Relaxed surfaces of MnCu (P4/mmm)

Miller indices refer to the conventional cell with roughly a = 2.7 Å, c = 3.6 Å. A slab's termination, or an adsorbate's site, needn't be the most stable one. Unless it was free, the lattice is the bulk crystal's, which may come from another functional.

A (101) slab (10 Cu and 10 Mn atoms), relaxed in r2SCAN:
20
Lattice="4.5717 0 0 0 5.2614 0 0 0 22.8861" pbc="T T F"
Mn 1.524 0 7.086
Mn 1.524 2.631 7.086
Cu 3.802 1.315 7.203
Cu 3.802 3.946 7.203
Mn 0.038 0 9.279
Cu 2.31 1.315 9.302
Mn 0.038 2.631 9.279
Cu 2.31 3.946 9.302
Mn 3.088 0 11.443
Cu 0.802 1.315 11.443
Mn 3.088 2.631 11.443
Cu 0.802 3.946 11.443
Mn 1.567 0 13.607
Cu 3.867 1.315 13.584
Mn 1.567 2.631 13.607
Cu 3.867 3.946 13.584
Cu 2.375 1.315 15.684
Cu 2.375 3.946 15.684
Mn 0.081 0 15.8
Mn 0.081 2.631 15.8

A (001) slab (6 Cu and 6 Mn atoms), relaxed in r2SCAN with the first 4 atoms held:
12
Lattice="3.7204 0 0 0 3.7204 0 0 0 23.6275" pbc="T T F"
Mn 0 0 10.879
Mn 1.86 1.86 10.879
Cu 1.86 0 12.748
Cu 0 1.86 12.748
Mn 0 0 7.131
Mn 1.86 1.86 7.131
Cu 1.86 0 9.005
Cu 0 1.86 9.005
Mn 0 0 14.61
Mn 1.86 1.86 14.61
Cu 1.86 0 16.4
Cu 0 1.86 16.4
